Relaxed crystal structures

Sc2HfSe4 (Cmmm), relaxed in r2SCAN:
{"group": "Cmmm", "cell": {"a": 10.72, "b": 7.747, "c": 3.791}, "sites": [["Hf", "2a", 0, 0, 0], ["Sc", "4f", 0.25, 0.25, 0.5], ["Se", "4g", 0.2548, 0, 0], ["Se", "4j", 0, 0.2485, 0.5]]}

Cu2GeSe4 (I-42m), relaxed in r2SCAN:
{"group": "I-42m", "cell": {"a": 5.494, "c": 10.471}, "sites": [["Ge", "2a", 0, 0, 0], ["Cu", "4d", 0, 0.5, 0.25], ["Se", "8i", 0.2599, 0.2599, 0.1215]]}

Cu2SiSe4 (I-42m), relaxed in r2SCAN:
{"group": "I-42m", "cell": {"a": 5.426, "c": 10.491}, "sites": [["Si", "2a", 0, 0, 0], ["Cu", "4d", 0, 0.5, 0.25], ["Se", "8i", 0.2518, 0.2518, 0.1172]]}

Cu2SiSe4 (I-4), relaxed in r2SCAN:
{"group": "I-4", "cell": {"a": 5.27, "c": 10.977}, "sites": [["Si", "2a", 0, 0, 0], ["Cu", "2b", 0, 0, 0.5], ["Cu", "2c", 0, 0.5, 0.25], ["Se", "8g", 0.2571, 0.2302, 0.1273]]}
